Relaxed structures: In0.0625Ga0.9375As0.5625Sb0.4375/In0.1875Al0.8125As0.6875Sb0.3125 on InP(001)

Each layer is strained to the substrate's lattice, and an alloy is one quasirandom cell.

A superlattice of the two layers (Al20As33Ga22In6Sb15), relaxed in r2SCAN:
96
Lattice="8.3226 0 0 0 8.3226 0 0 0 35.3071" pbc="T T T"
Ga 4.17 0.04 0.724
In 8.321 0.007 0.75
Ga 4.223 4.128 0.755
Ga 8.258 4.161 0.765
As 2.191 0.029 2.22
As 6.137 0.02 2.217
As 6.228 4.143 2.212
Sb 2.091 4.148 2.266
Ga 6.218 2.059 3.646
Ga 6.15 6.261 3.575
Ga 2.103 1.972 3.734
Ga 2.192 6.366 3.664
As 4.178 2.043 5.091
As 8.307 2.012 5.07
As 4.189 6.294 5.088
Sb 8.313 6.292 5.104
Ga 4.165 4.166 6.371
Ga 0.001 4.036 6.474
Ga 4.18 0.015 6.563
Ga 8.308 0.108 6.657
As 2.111 0.047 8.017
As 6.213 0.049 8.007
Sb 2.127 4.136 7.995
Sb 6.199 4.133 7.998
Ga 2.095 6.343 9.444
Ga 6.226 6.363 9.412
Ga 6.127 1.977 9.532
Ga 2.201 2.003 9.554
Sb 8.306 2.093 10.997
Sb 8.3 6.239 10.985
Sb 4.181 6.31 11.043
As 4.183 2.004 11.052
Ga 4.256 4.052 12.423
Ga 8.199 4.165 12.576
Ga 4.164 0.102 12.655
In 0.005 0.003 12.794
Sb 2.127 4.144 13.955
As 6.165 4.137 14.009
As 2.22 0.047 14.201
As 6.105 0.038 14.191
Ga 6.189 2.129 15.548
Ga 6.087 6.21 15.452
Ga 2.238 6.271 15.493
Ga 2.118 2.088 15.594
As 8.316 2.196 16.898
Sb 8.321 6.142 16.865
As 4.154 2.113 17.022
As 4.162 6.214 17.025
Al 4.093 0.009 18.361
In 0.064 0.088 18.427
Al 4.152 4.149 18.448
Al 0.004 4.066 18.505
As 2.199 0.011 19.94
As 2.109 4.132 19.879
As 6.212 4.122 19.874
Sb 6.137 0.018 19.998
Al 2.143 2.082 21.322
Al 2.115 6.223 21.269
Al 6.191 2.206 21.447
Al 6.219 6.098 21.359
As 0.024 6.142 22.621
As 0.04 2.167 22.669
As 4.147 6.222 22.737
As 4.126 2.082 22.855
Al 0.092 4.174 24.097
Al 4.063 4.201 24.155
Al 4.165 8.261 24.217
In 8.306 8.299 24.161
As 2.062 4.285 25.549
Sb 6.25 4.172 25.648
As 2.154 8.197 25.651
As 6.16 8.273 25.731
In 2.117 2.12 27.026
Al 6.201 1.977 27.136
Al 2.013 6.197 27.111
Al 6.314 6.302 27.241
As 0.044 6.14 28.627
Sb 8.273 2.163 28.716
Sb 4.116 6.232 28.736
Sb 4.202 2.08 28.837
In 0.122 8.206 30.249
Al 8.32 4.279 30.294
Al 4.17 4.192 30.403
Al 4.019 8.29 30.375
As 2.07 4.194 31.748
As 6.259 4.216 31.757
Sb 6.187 8.295 31.845
As 2.135 8.303 31.939
Al 2.082 2.146 33.2
Al 6.254 2.213 33.224
Al 6.221 6.132 33.313
Al 2.109 6.187 33.256
As 4.171 2.122 34.598
As 0.003 2.198 34.573
As 0.007 6.132 34.598
As 4.161 6.21 34.694
